Relaxed structures from a DFT study of interstitial Ti inside the layer in free-standing monolayer 1T-PtSe2

They can include metastable forms and reference structures, such as a clean host or a free molecule. Learned potentials proposed many of the starting structures, and made any amorphous part.

A slab (Pt25Se50Ti, charge +2), relaxed in r2SCAN+rVV10:
76
Lattice="18.4222 0 0 -9.2111 15.9541 0 0 0 19" pbc="T T F"
Se 1.983 1.176 7.88
Se 16.479 1.191 7.897
Se 9.246 13.674 7.873
Se 14.742 4.259 8.041
Se 9.18 7.423 8.038
Se 12.89 7.436 8.017
Se 11.054 10.617 8.008
Se 5.486 1.028 8.136
Se 9.209 1.023 8.135
Se 12.937 1.03 8.121
Se 3.631 4.247 8.136
Se 7.327 4.22 8.097
Se 11.042 4.215 8.058
Se 0 4.313 8.092
Se -1.816 7.479 8.089
Se 1.839 7.476 8.136
Se 5.495 7.451 8.111
Se -3.655 10.652 8.082
Se 0.023 10.661 8.141
Se 3.689 10.668 8.14
Se 7.354 10.66 8.078
Se -5.509 13.813 8.075
Se -1.829 13.822 8.139
Se 5.563 13.851 8.117
Se 1.87 13.826 8.153
Ti 0.028 0.019 8.727
Pt 11.041 6.365 9.35
Pt 14.819 0.023 9.446
Pt 5.487 3.172 9.442
Pt 9.198 3.176 9.413
Pt 12.904 3.194 9.386
Pt -1.846 3.265 9.405
Pt -3.694 6.399 9.364
Pt -0.004 6.416 9.45
Pt 7.352 6.366 9.4
Pt -1.835 9.59 9.434
Pt 5.54 9.584 9.434
Pt 9.211 9.554 9.354
Pt 12.896 9.556 9.353
Pt 11.076 12.712 9.371
Pt -3.683 12.757 9.436
Pt 7.422 12.784 9.418
Pt -5.592 15.921 9.44
Pt 11.081 0.006 9.461
Pt 1.783 3.193 9.454
Pt 3.671 6.382 9.452
Pt 1.857 9.596 9.468
Pt 0.017 12.777 9.472
Pt 3.726 12.788 9.468
Pt -1.861 15.948 9.462
Se 11.068 2.158 10.743
Se 14.764 2.168 10.743
Se 9.21 5.316 10.704
Se 12.885 5.328 10.683
Se -1.889 5.357 10.725
Se -3.706 8.506 10.708
Se 7.395 8.497 10.717
Se 11.049 8.489 10.665
Se -5.546 11.654 10.705
Se 9.244 11.662 10.71
Se 3.626 2.103 10.772
Se 7.348 2.138 10.761
Se 1.826 5.305 10.773
Se 5.524 5.305 10.757
Se -0.001 8.532 10.785
Se 3.707 8.513 10.776
Se -1.847 11.709 10.779
Se 1.878 11.727 10.797
Se 5.603 11.726 10.758
Se -3.743 14.893 10.762
Se 0.008 14.915 10.789
Se 3.766 14.934 10.776
Se 7.317 14.807 10.92
Se -7.19 14.619 10.975
Pt 0.156 0.204 11.058
Se -0.127 2.563 11.127

A slab (Pt25Se50Ti, charge +2), relaxed in r2SCAN+rVV10:
76
Lattice="18.4222 0 0 -9.2111 15.9541 0 0 0 19" pbc="T T F"
Se 16.418 1.189 7.883
Se 9.24 13.625 7.887
Se 12.911 1.045 8.005
Se 9.199 1.052 8.01
Se 7.318 4.226 8.028
Se 11.039 4.241 7.965
Se 14.748 4.258 7.989
Se 5.51 7.441 8.012
Se 9.192 7.441 7.966
Se 12.895 7.445 7.961
Se -1.821 7.457 8.038
Se -3.663 10.649 8.038
Se 3.672 10.644 8.036
Se 11.061 10.645 7.991
Se 7.361 10.66 8.008
Se 1.843 13.812 8.035
Se 5.513 13.819 8.01
Se 5.458 1.045 8.14
Se 3.633 4.204 8.141
Se 0.029 4.271 8.144
Se 1.831 7.455 8.072
Se 0.008 10.64 8.057
Se -5.497 13.844 8.145
Se -1.84 13.812 8.072
Se 1.598 0.923 8.787
Ti 8.47 15.528 9.159
Pt 11.056 0.003 9.335
Pt 9.203 3.19 9.321
Pt 12.883 3.193 9.302
Pt 7.364 6.376 9.322
Pt 11.042 6.376 9.283
Pt 14.72 6.395 9.313
Pt 5.531 9.574 9.336
Pt 9.207 9.561 9.304
Pt 12.899 9.551 9.314
Pt 14.727 -0.001 9.361
Pt -1.875 3.246 9.405
Pt 5.522 3.189 9.432
Pt -0.006 6.419 9.421
Pt 3.689 6.399 9.386
Pt -1.837 9.575 9.373
Pt 1.848 9.584 9.386
Pt -7.337 12.709 9.408
Pt -3.654 12.739 9.422
Pt 0.013 12.762 9.385
Pt 3.684 12.763 9.368
Pt 7.362 12.756 9.363
Pt -1.825 15.949 9.386
Pt 1.813 3.274 9.587
Pt -5.468 15.887 9.587
Se 11.051 2.144 10.64
Se 9.216 5.321 10.631
Se 12.871 5.318 10.616
Se 7.382 8.499 10.641
Se 11.041 8.488 10.617
Se 7.402 2.134 10.702
Se 14.69 2.144 10.686
Se 5.549 5.343 10.703
Se -1.903 5.362 10.696
Se -3.703 8.498 10.663
Se 0 8.541 10.724
Se 3.712 8.527 10.69
Se -5.518 11.624 10.698
Se -1.814 11.683 10.725
Se 1.863 11.712 10.709
Se 5.54 11.687 10.677
Se 9.202 11.651 10.689
Se 0.03 14.905 10.689
Se 3.68 14.91 10.676
Se 1.867 5.426 10.773
Se -3.578 14.859 10.773
Se 3.733 2.155 10.889
Pt 0.732 0.421 10.975
Se 7.093 14.733 10.951
Se -0.144 2.641 11.114
Se -6.992 14.51 11.117

A slab (Pt25Se50Ti, charge +2, net moment 2 μB), relaxed in r2SCAN+rVV10:
76
Lattice="18.4222 0 0 -9.2111 15.9541 0 0 0 19" pbc="T T F"
Se 1.972 1.14 7.886
Se 16.458 1.136 7.892
Se 9.211 13.677 7.886
Se 7.36 4.248 8.047
Se 11.067 4.248 8.048
Se 9.213 7.459 8.048
Se 5.51 1.044 8.066
Se 9.213 1.047 8.067
Se 12.916 1.044 8.069
Se 14.767 4.249 8.069
Se 0.001 4.273 8.076
Se 3.66 4.25 8.067
Se -1.826 7.455 8.103
Se 1.829 7.456 8.102
Se 5.513 7.455 8.067
Se 12.913 7.454 8.069
Se -3.668 10.644 8.102
Se 0.001 10.637 8.121
Se 3.67 10.644 8.103
Se 7.362 10.661 8.067
Se 11.063 10.662 8.067
Se -5.511 13.819 8.073
Se -1.84 13.81 8.102
Se 1.843 13.81 8.102
Se 5.513 13.819 8.076
Ti -9.204 15.95 8.773
Pt 7.365 0.002 9.4
Pt 11.06 0.001 9.401
Pt -1.822 3.188 9.409
Pt 1.827 3.189 9.407
Pt 5.518 3.186 9.376
Pt 9.213 3.191 9.371
Pt 12.908 3.185 9.378
Pt -3.681 6.377 9.402
Pt 0.002 6.383 9.432
Pt 3.684 6.378 9.401
Pt 7.37 6.382 9.371
Pt 11.056 6.382 9.372
Pt -5.529 9.577 9.401
Pt -1.841 9.573 9.439
Pt 1.844 9.573 9.438
Pt 5.531 9.577 9.401
Pt 9.212 9.585 9.377
Pt -7.362 12.78 9.406
Pt -3.683 12.764 9.431
Pt 0.001 12.764 9.438
Pt 3.685 12.763 9.432
Pt 7.364 12.78 9.407
Pt -5.537 15.942 9.406
Pt 5.54 15.94 9.409
Se 3.676 2.122 10.724
Se 7.366 2.142 10.703
Se 11.059 2.142 10.704
Se 14.751 2.121 10.726
Se -1.851 5.294 10.733
Se 1.854 5.293 10.732
Se 5.539 5.308 10.703
Se 9.212 5.318 10.689
Se 12.887 5.308 10.705
Se -3.701 8.499 10.738
Se 3.704 8.499 10.737
Se 7.385 8.505 10.704
Se 11.04 8.506 10.704
Se -5.553 11.705 10.732
Se 5.555 11.704 10.732
Se 9.213 11.712 10.725
Se -3.701 14.913 10.731
Se 0.001 14.912 10.736
Se 3.702 14.913 10.732
Se 0.001 8.502 10.768
Se -1.849 11.705 10.767
Se 1.85 11.704 10.768
Se 0.003 2.43 11.002
Se -7.11 14.743 10.998
Se 7.111 14.739 11.002
Pt -0.002 0.003 11.114

A slab (Pt25Se50Ti, charge +2), relaxed in r2SCAN+rVV10:
76
Lattice="18.4222 0 0 -9.2111 15.9541 0 0 0 19" pbc="T T F"
Se 2.205 1.273 7.891
Se 16.31 1.174 7.971
Se 9.174 13.537 7.976
Se 12.872 1.049 8.21
Se 9.211 1.055 8.223
Se 7.381 4.262 8.2
Se 11.067 4.261 8.2
Se 14.755 4.268 8.222
Se 5.519 7.449 8.226
Se 9.224 7.454 8.202
Se 12.925 7.462 8.246
Se 7.346 10.622 8.213
Se 11.075 10.645 8.226
Se 5.461 13.787 8.187
Se 5.559 1.05 8.254
Se 0.022 4.263 8.264
Se 3.689 4.288 8.256
Se -1.827 7.448 8.275
Se 1.832 7.456 8.278
Se -3.674 10.646 8.275
Se -0.007 10.631 8.283
Se 3.655 10.626 8.263
Se -5.508 13.838 8.266
Se -1.838 13.811 8.277
Se 1.82 13.804 8.262
Ti 8.386 15.479 9.197
Pt 5.558 3.208 9.55
Pt 9.225 3.2 9.529
Pt 12.895 3.189 9.528
Pt 7.384 6.388 9.531
Pt 11.062 6.386 9.535
Pt 9.21 9.573 9.532
Pt 7.325 12.731 9.527
Pt 5.477 15.931 9.524
Pt 7.396 0.003 9.581
Pt 16.583 3.172 9.551
Pt 1.87 3.262 9.632
Pt -3.68 6.376 9.577
Pt 0.004 6.386 9.611
Pt 3.701 6.402 9.583
Pt -5.528 9.577 9.579
Pt -1.846 9.569 9.606
Pt 1.833 9.571 9.611
Pt 5.52 9.565 9.562
Pt 3.659 12.748 9.587
Pt -3.677 12.763 9.612
Pt -0.005 12.755 9.61
Pt 11.041 12.774 9.558
Pt -5.451 15.942 9.63
Pt 1.833 15.952 9.56
Pt 1.104 0.632 9.9
Se 11.058 2.14 10.863
Se 14.721 2.107 10.864
Se 7.398 2.151 10.875
Se -1.846 5.274 10.901
Se 5.563 5.329 10.877
Se 9.224 5.324 10.853
Se 12.886 5.303 10.871
Se 1.87 5.362 10.939
Se -3.699 8.499 10.921
Se -0.009 8.504 10.939
Se 3.695 8.518 10.925
Se 7.382 8.505 10.865
Se 11.036 8.506 10.873
Se -5.564 11.716 10.905
Se -1.849 11.693 10.939
Se 1.84 11.698 10.938
Se 5.525 11.686 10.891
Se 9.185 11.694 10.869
Se -3.631 14.893 10.937
Se 0.014 14.895 10.922
Se 3.672 14.896 10.889
Se 3.764 2.172 10.951
Se -0.032 2.356 11.102
Se -7.178 14.748 11.109
Se 7.112 14.744 11.077

A slab (Pt25Se50Ti), relaxed in r2SCAN+rVV10:
76
Lattice="18.4222 0 0 -9.2111 15.9541 0 0 0 19" pbc="T T F"
Se 16.482 1.216 7.818
Se 9.292 13.674 7.824
Se 9.196 1.063 7.946
Se 12.9 1.076 7.92
Se 11.031 4.252 7.933
Se 14.735 4.269 7.944
Se 5.517 7.436 7.946
Se 9.195 7.431 7.934
Se 12.883 7.44 7.93
Se 3.682 10.641 7.942
Se 7.38 10.639 7.921
Se 11.062 10.63 7.945
Se 1.844 13.826 7.942
Se 5.541 13.837 7.919
Se 5.468 1.055 8.019
Se 3.646 4.211 8.019
Se 7.329 4.234 7.971
Se 0 4.266 8.045
Se 1.827 7.444 7.987
Se -1.836 7.455 7.979
Se -3.675 10.641 7.98
Se 0.001 10.639 7.971
Se -5.518 13.825 8.046
Se -1.853 13.818 7.988
Se 1.785 1.033 8.092
Ti 8.866 15.762 9.028
Pt 14.75 0.014 9.248
Pt 7.385 12.77 9.249
Pt 7.365 -0.001 9.296
Pt 11.064 0.006 9.256
Pt 5.498 3.177 9.337
Pt 9.194 3.186 9.275
Pt 12.886 3.195 9.256
Pt -0.005 6.402 9.337
Pt 3.68 6.382 9.295
Pt 7.354 6.372 9.275
Pt 11.038 6.375 9.258
Pt 14.722 6.395 9.273
Pt -1.835 9.579 9.304
Pt 1.851 9.582 9.289
Pt 5.535 9.582 9.256
Pt 9.208 9.566 9.257
Pt 12.898 9.555 9.274
Pt -3.671 12.752 9.338
Pt 0.011 12.769 9.289
Pt 3.699 12.774 9.257
Pt -1.865 3.236 9.351
Pt 1.799 3.206 9.411
Pt -7.342 12.724 9.353
Pt -5.537 15.912 9.412
Se 7.37 2.121 10.624
Se 11.052 2.129 10.581
Se 14.703 2.127 10.609
Se 5.52 5.326 10.624
Se 9.201 5.315 10.594
Se 12.878 5.317 10.584
Se -1.888 5.354 10.637
Se -3.688 8.509 10.617
Se 0.011 8.538 10.638
Se 3.704 8.526 10.6
Se 7.367 8.51 10.582
Se 11.042 8.498 10.584
Se -5.519 11.645 10.638
Se -1.813 11.697 10.639
Se 1.872 11.719 10.601
Se 5.559 11.72 10.565
Se 9.191 11.674 10.611
Se 0.023 14.902 10.6
Se 3.717 14.912 10.565
Se 3.649 2.109 10.703
Se 1.861 5.366 10.66
Se 7.263 14.833 10.722
Se -3.635 14.887 10.66
Se -0.076 2.602 11.001
Se -6.996 14.591 11.004
Pt 0.544 0.316 11.182

A slab (Pt25Se50Ti), relaxed in r2SCAN+rVV10:
76
Lattice="18.4222 0 0 -9.2111 15.9541 0 0 0 19" pbc="T T F"
Pt -0.002 0.005 7.954
Se 2.131 1.226 8.001
Se 16.292 1.231 7.994
Se 9.216 13.499 8.003
Se 5.532 1.046 8.246
Se 12.895 1.046 8.245
Se 9.214 1.057 8.234
Se 0.003 4.246 8.247
Se 3.674 4.264 8.246
Se 7.373 4.255 8.217
Se 11.055 4.255 8.217
Se 14.754 4.266 8.245
Se 5.525 7.448 8.234
Se 9.214 7.445 8.217
Se 12.904 7.448 8.235
Se 7.357 10.643 8.246
Se 11.073 10.643 8.247
Se -5.528 13.829 8.25
Se 5.536 13.83 8.247
Se -1.837 7.444 8.253
Se 1.844 7.444 8.252
Se -3.68 10.637 8.253
Se 0.003 10.635 8.251
Se 3.687 10.637 8.252
Se -1.84 13.825 8.253
Se 1.847 13.825 8.252
Pt 5.535 3.193 9.546
Pt 9.214 3.191 9.548
Pt 12.893 3.194 9.545
Pt 7.373 6.381 9.548
Pt 11.056 6.381 9.548
Pt 9.214 9.567 9.547
Pt 3.704 0.011 9.558
Pt 14.725 0.012 9.554
Pt 1.863 3.196 9.556
Pt 16.564 3.197 9.555
Pt -3.681 6.384 9.573
Pt 0.003 6.38 9.577
Pt 3.688 6.384 9.573
Pt -5.52 9.571 9.574
Pt -1.837 9.572 9.577
Pt 1.844 9.573 9.577
Pt 5.527 9.571 9.573
Pt 7.375 12.745 9.557
Pt 11.055 12.744 9.559
Pt -3.681 12.763 9.578
Pt 0.004 12.761 9.577
Pt 3.688 12.763 9.577
Pt -1.836 15.952 9.573
Pt 1.843 15.952 9.573
Ti -9.205 15.951 10.196
Se 3.704 2.136 10.881
Se 7.375 2.136 10.878
Se 11.054 2.137 10.877
Se 14.725 2.136 10.879
Se -1.837 5.328 10.91
Se 1.843 5.328 10.91
Se 5.539 5.315 10.878
Se 9.214 5.318 10.871
Se 12.889 5.315 10.878
Se -3.679 8.509 10.904
Se 0.004 8.506 10.9
Se 3.686 8.51 10.903
Se 7.379 8.502 10.878
Se 11.049 8.502 10.878
Se -5.511 11.695 10.912
Se -1.839 11.699 10.901
Se 1.847 11.7 10.9
Se 5.52 11.696 10.91
Se 9.214 11.681 10.882
Se -3.671 14.882 10.912
Se 0.004 14.887 10.904
Se 3.679 14.883 10.91
Se 0.002 2.3 11.041
Se -7.211 14.802 11.046
Se 7.221 14.805 11.042

A slab (Pt25Se50Ti, net moment 2 μB), relaxed in r2SCAN+rVV10:
76
Lattice="18.4222 0 0 -9.2111 15.9541 0 0 0 19" pbc="T T F"
Pt -0.014 0.299 7.842
Se 16.182 1.177 7.909
Se 2.23 1.159 7.954
Se 9.223 13.735 8.122
Se 12.846 1.045 8.235
Se 0.007 4.213 8.168
Se 3.726 4.263 8.187
Se 7.384 4.264 8.211
Se 11.041 4.268 8.208
Se 14.717 4.262 8.184
Se -1.841 7.444 8.206
Se 1.848 7.441 8.206
Se 5.534 7.461 8.211
Se 9.216 7.48 8.214
Se 12.894 7.468 8.214
Se 0.001 10.636 8.25
Se 3.681 10.645 8.242
Se 7.375 10.659 8.222
Se 11.057 10.693 8.248
Se 5.505 13.83 8.241
Se 5.565 1.038 8.26
Se 9.209 1.057 8.255
Se -3.676 10.654 8.258
Se -5.503 13.835 8.289
Se -1.837 13.819 8.291
Se 1.832 13.821 8.275
Pt 14.685 0.006 9.543
Pt 1.866 3.166 9.489
Pt 5.55 3.198 9.538
Pt 12.88 3.198 9.524
Pt 16.563 3.16 9.476
Pt 0.004 6.353 9.508
Pt 3.692 6.376 9.527
Pt 7.377 6.398 9.534
Pt 11.052 6.399 9.535
Pt 14.739 6.375 9.525
Pt 5.534 9.585 9.55
Pt 3.743 0.007 9.593
Pt 9.214 3.201 9.553
Pt -5.527 9.587 9.561
Pt -1.837 9.557 9.561
Pt 1.845 9.557 9.555
Pt 9.215 9.601 9.552
Pt 0.004 12.748 9.602
Pt -7.364 12.804 9.606
Pt -3.674 12.759 9.616
Pt 3.681 12.759 9.585
Pt 7.363 12.799 9.561
Pt -1.822 15.948 9.607
Pt 1.828 15.949 9.595
Ti -9.125 15.836 10.17
Se 14.728 2.143 10.838
Se -1.835 5.278 10.822
Se 1.843 5.282 10.824
Se 12.895 5.32 10.848
Se 7.379 2.147 10.896
Se 11.056 2.145 10.885
Se 0.001 2.233 10.935
Se 3.702 2.159 10.867
Se 5.538 5.325 10.851
Se 9.216 5.336 10.862
Se -3.685 8.49 10.872
Se 0.005 8.464 10.862
Se 3.692 8.495 10.869
Se 7.378 8.52 10.863
Se 11.051 8.52 10.872
Se -5.532 11.689 10.916
Se -1.833 11.667 10.921
Se 1.849 11.671 10.908
Se 5.541 11.701 10.884
Se 9.199 11.722 10.894
Se 0.008 14.874 10.94
Se 3.674 14.884 10.922
Se 7.198 14.849 11.035
Se -3.65 14.887 10.954
Se -7.115 14.805 11.158

A slab (Pt25Se50Ti, charge +1, net moment 1 μB), relaxed in r2SCAN+rVV10:
76
Lattice="18.4222 0 0 -9.2111 15.9541 0 0 0 19" pbc="T T F"
Se 16.464 1.167 7.922
Se 11.045 4.245 7.943
Se 9.198 7.444 7.943
Se 12.888 7.442 7.931
Se 9.243 13.677 7.925
Se 9.202 1.064 7.962
Se 12.922 1.054 7.974
Se 7.329 4.232 7.993
Se 14.75 4.251 7.969
Se 1.831 7.447 8.017
Se 5.522 7.439 7.963
Se -1.829 7.451 7.991
Se -3.673 10.645 7.992
Se 0.003 10.638 7.998
Se 3.675 10.642 7.983
Se 11.056 10.649 7.97
Se 7.373 10.666 7.976
Se -1.847 13.817 8.017
Se 1.842 13.817 7.982
Se 5.515 13.82 7.988
Se 5.466 1.057 8.08
Se 3.648 4.207 8.081
Se 0.025 4.262 8.108
Se -5.508 13.845 8.109
Se 1.683 0.972 8.495
Pt 7.383 -0.001 9.33
Pt 11.055 0.004 9.288
Pt 9.204 3.19 9.289
Pt 12.888 3.192 9.282
Pt 3.69 6.395 9.331
Pt 7.364 6.377 9.29
Pt 11.043 6.377 9.262
Pt 14.721 6.394 9.281
Pt -1.838 9.575 9.32
Pt 1.846 9.581 9.326
Pt 5.53 9.573 9.289
Pt 9.208 9.566 9.283
Pt 12.898 9.553 9.281
Pt 0.008 12.763 9.325
Pt 3.678 12.76 9.32
Pt 7.353 12.754 9.345
Ti 8.531 15.564 9.278
Pt 5.509 15.946 9.344
Pt -1.866 3.242 9.391
Pt 5.522 3.189 9.386
Pt -0.005 6.415 9.371
Pt -7.336 12.718 9.392
Pt -3.658 12.743 9.371
Pt 1.822 3.263 9.526
Pt -5.474 15.901 9.526
Se 11.049 2.134 10.606
Se 9.213 5.32 10.606
Se 12.876 5.321 10.593
Se -3.696 8.503 10.622
Se 3.706 8.527 10.633
Se 7.372 8.502 10.607
Se 11.046 8.491 10.593
Se 5.521 11.676 10.637
Se 0.026 14.901 10.633
Se 3.661 14.899 10.636
Se 7.399 2.128 10.657
Se 14.692 2.14 10.668
Se 5.541 5.344 10.657
Se -1.897 5.371 10.661
Se 1.872 5.427 10.72
Se 0 8.542 10.667
Se -5.507 11.626 10.661
Se -1.813 11.683 10.667
Se 1.851 11.705 10.651
Se 9.199 11.655 10.67
Se -3.576 14.863 10.72
Se 3.724 2.151 10.821
Pt 0.804 0.464 10.933
Se 7.042 14.704 10.948
Se -0.107 2.66 11.076
Se -6.958 14.532 11.078

A slab (Pt25Se50Ti, charge +1, net moment 3 μB), relaxed in r2SCAN+rVV10:
76
Lattice="18.4222 0 0 -9.2111 15.9541 0 0 0 19" pbc="T T F"
Se 16.376 1.185 7.817
Se 9.214 13.658 7.908
Se 1.957 1.128 7.971
Se 11.059 4.253 8.047
Se 5.507 1.049 8.091
Se 12.9 1.045 8.051
Se 9.208 1.055 8.066
Se 3.664 4.246 8.091
Se 7.357 4.249 8.063
Se 0.022 4.266 8.077
Se 14.76 4.259 8.052
Se 5.521 7.448 8.068
Se -1.831 7.451 8.086
Se 1.837 7.451 8.096
Se 9.212 7.458 8.056
Se 12.906 7.454 8.065
Se -3.677 10.646 8.092
Se 0 10.637 8.102
Se 3.676 10.638 8.091
Se 7.362 10.655 8.074
Se 11.061 10.662 8.075
Se -5.517 13.834 8.095
Se -1.844 13.819 8.097
Se 1.84 13.817 8.084
Se 5.518 13.808 8.06
Ti 18.325 0.018 8.778
Pt 7.369 0.002 9.406
Pt 11.06 0.001 9.39
Pt -1.824 3.182 9.379
Pt 1.838 3.192 9.43
Pt 5.521 3.187 9.4
Pt 9.213 3.192 9.378
Pt 12.907 3.186 9.362
Pt -3.681 6.377 9.391
Pt 0.002 6.384 9.419
Pt 3.686 6.381 9.405
Pt 7.371 6.383 9.382
Pt 11.056 6.383 9.375
Pt -5.528 9.576 9.399
Pt -1.841 9.573 9.421
Pt 1.843 9.574 9.423
Pt 5.53 9.576 9.398
Pt 9.212 9.584 9.384
Pt -7.364 12.781 9.417
Pt -3.681 12.763 9.428
Pt 0.002 12.764 9.422
Pt 3.684 12.763 9.411
Pt 7.367 12.77 9.401
Pt -5.531 15.947 9.437
Pt 5.539 15.947 9.369
Se 7.376 2.137 10.716
Se 11.066 2.138 10.697
Se 14.752 2.118 10.693
Se -1.847 5.29 10.718
Se 5.537 5.317 10.717
Se 9.216 5.319 10.699
Se 12.892 5.305 10.697
Se -3.692 8.499 10.729
Se 0 8.506 10.75
Se 3.697 8.508 10.734
Se 7.38 8.509 10.709
Se 11.046 8.506 10.708
Se -5.541 11.7 10.735
Se 1.849 11.705 10.748
Se 5.521 11.693 10.741
Se 9.209 11.712 10.726
Se 0.01 14.903 10.731
Se 3.699 14.903 10.72
Se 3.681 2.127 10.751
Se 1.848 5.338 10.754
Se -1.841 11.7 10.752
Se -3.672 14.895 10.751
Se 7.137 14.766 10.949
Se -0.01 2.413 10.975
Se -7.102 14.734 11.006
Pt 0.038 -0.001 11.183

A slab (Pt25Se50Ti, charge +2), relaxed in HSE06:
76
Lattice="18.4601 0 0 -9.23 15.9869 0 0 0 19" pbc="T T F"
Se 1.962 1.164 7.916
Se 16.525 1.186 7.922
Se 9.265 13.69 7.876
Se 12.919 7.452 8.036
Se 11.08 10.637 8.026
Se 12.969 1.027 8.148
Se 7.338 4.227 8.116
Se 11.063 4.222 8.072
Se 0.002 4.317 8.132
Se 14.774 4.267 8.06
Se 9.195 7.436 8.052
Se -1.816 7.493 8.122
Se 5.499 7.468 8.142
Se -3.659 10.672 8.111
Se 7.365 10.688 8.106
Se -5.516 13.841 8.103
Se 5.489 1.026 8.165
Se 9.228 1.019 8.16
Se 3.626 4.247 8.17
Se 1.84 7.489 8.175
Se 0.025 10.68 8.18
Se 3.695 10.689 8.178
Se -1.831 13.846 8.171
Se 1.875 13.85 8.188
Se 5.574 13.879 8.15
Ti -9.212 15.976 8.749
Pt 11.062 6.378 9.342
Pt 9.23 9.57 9.349
Pt 5.499 3.177 9.446
Pt 9.216 3.182 9.409
Pt 12.927 3.201 9.383
Pt -1.856 3.269 9.411
Pt 7.366 6.378 9.398
Pt 14.756 6.411 9.365
Pt -1.839 9.607 9.446
Pt 5.552 9.604 9.444
Pt 12.922 9.574 9.353
Pt 11.097 12.733 9.366
Pt -3.69 12.781 9.444
Pt 7.442 12.809 9.42
Pt -5.6 15.949 9.449
Pt 11.104 0.005 9.467
Pt 14.846 0.026 9.451
Pt 1.785 3.195 9.474
Pt -0.006 6.426 9.465
Pt 3.676 6.391 9.464
Pt 1.861 9.614 9.486
Pt 0.018 12.802 9.486
Pt 3.734 12.813 9.482
Pt -1.865 15.979 9.467
Se 11.069 8.503 10.637
Se 7.365 2.144 10.74
Se 11.088 2.165 10.719
Se 14.786 2.174 10.722
Se 5.539 5.313 10.739
Se 9.229 5.327 10.675
Se 12.907 5.339 10.655
Se -1.899 5.362 10.71
Se -3.718 8.52 10.69
Se 7.415 8.511 10.696
Se -5.563 11.678 10.686
Se 9.266 11.68 10.684
Se 5.622 11.755 10.747
Se -3.752 14.922 10.748
Se 3.641 2.104 10.76
Se 1.827 5.307 10.768
Se -0.003 8.547 10.779
Se 3.719 8.526 10.766
Se -1.852 11.731 10.768
Se 1.883 11.751 10.791
Se 0.008 14.948 10.773
Se 3.778 14.968 10.764
Se 7.354 14.852 10.908
Se -7.209 14.638 10.963
Pt 0.176 0.209 11.084
Se -0.147 2.565 11.124

A slab (Pt25Se50Ti, charge +2), relaxed in HSE06:
76
Lattice="18.4601 0 0 -9.23 15.9869 0 0 0 19" pbc="T T F"
Se 16.453 1.181 7.89
Se 9.25 13.657 7.889
Se 12.939 1.044 8.02
Se 9.215 1.051 8.029
Se 7.33 4.232 8.046
Se 11.063 4.249 7.981
Se 14.786 4.261 8.013
Se 5.518 7.455 8.029
Se 9.211 7.456 7.98
Se 12.925 7.462 7.984
Se 7.374 10.684 8.019
Se 11.083 10.675 8.012
Se 5.518 13.844 8.023
Se -1.824 7.471 8.064
Se 1.83 7.469 8.097
Se -3.672 10.672 8.064
Se 0.004 10.661 8.083
Se 3.674 10.664 8.055
Se -1.846 13.838 8.097
Se 1.843 13.837 8.055
Se 5.464 1.043 8.168
Se 3.635 4.21 8.168
Se 0.033 4.276 8.175
Se -5.51 13.878 8.174
Se 1.592 0.919 8.836
Ti 8.501 15.566 9.15
Pt 11.079 0.002 9.33
Pt 9.221 3.195 9.315
Pt 12.91 3.198 9.297
Pt 7.378 6.388 9.315
Pt 11.065 6.388 9.277
Pt 14.752 6.404 9.316
Pt 5.541 9.593 9.329
Pt 9.224 9.581 9.296
Pt 12.922 9.573 9.315
Pt 5.533 3.194 9.434
Pt 16.585 3.243 9.407
Pt -0.006 6.431 9.426
Pt 3.695 6.412 9.386
Pt -1.843 9.594 9.377
Pt 1.85 9.603 9.387
Pt 11.101 12.742 9.406
Pt -3.664 12.766 9.426
Pt 0.011 12.787 9.387
Pt 3.689 12.788 9.363
Pt 7.373 12.78 9.35
Pt -1.829 15.981 9.386
Pt 5.524 15.982 9.351
Pt 1.816 3.281 9.603
Pt -5.481 15.918 9.603
Se 11.074 2.147 10.611
Se 9.234 5.331 10.601
Se 12.896 5.325 10.591
Se -3.715 8.513 10.641
Se 7.396 8.517 10.61
Se 11.059 8.505 10.59
Se 5.553 11.713 10.649
Se 3.69 14.939 10.649
Se 7.418 2.139 10.678
Se 14.718 2.14 10.658
Se -1.905 5.36 10.678
Se 5.561 5.355 10.678
Se 3.721 8.545 10.665
Se -0.002 8.557 10.706
Se -5.541 11.657 10.677
Se -1.82 11.707 10.706
Se 1.866 11.735 10.688
Se 9.213 11.676 10.657
Se 0.031 14.937 10.665
Se 1.871 5.437 10.756
Se -3.586 14.889 10.756
Se 3.743 2.161 10.875
Se 7.12 14.768 10.918
Pt 0.738 0.425 11.013
Se -0.136 2.65 11.111
Se -7.002 14.543 11.111
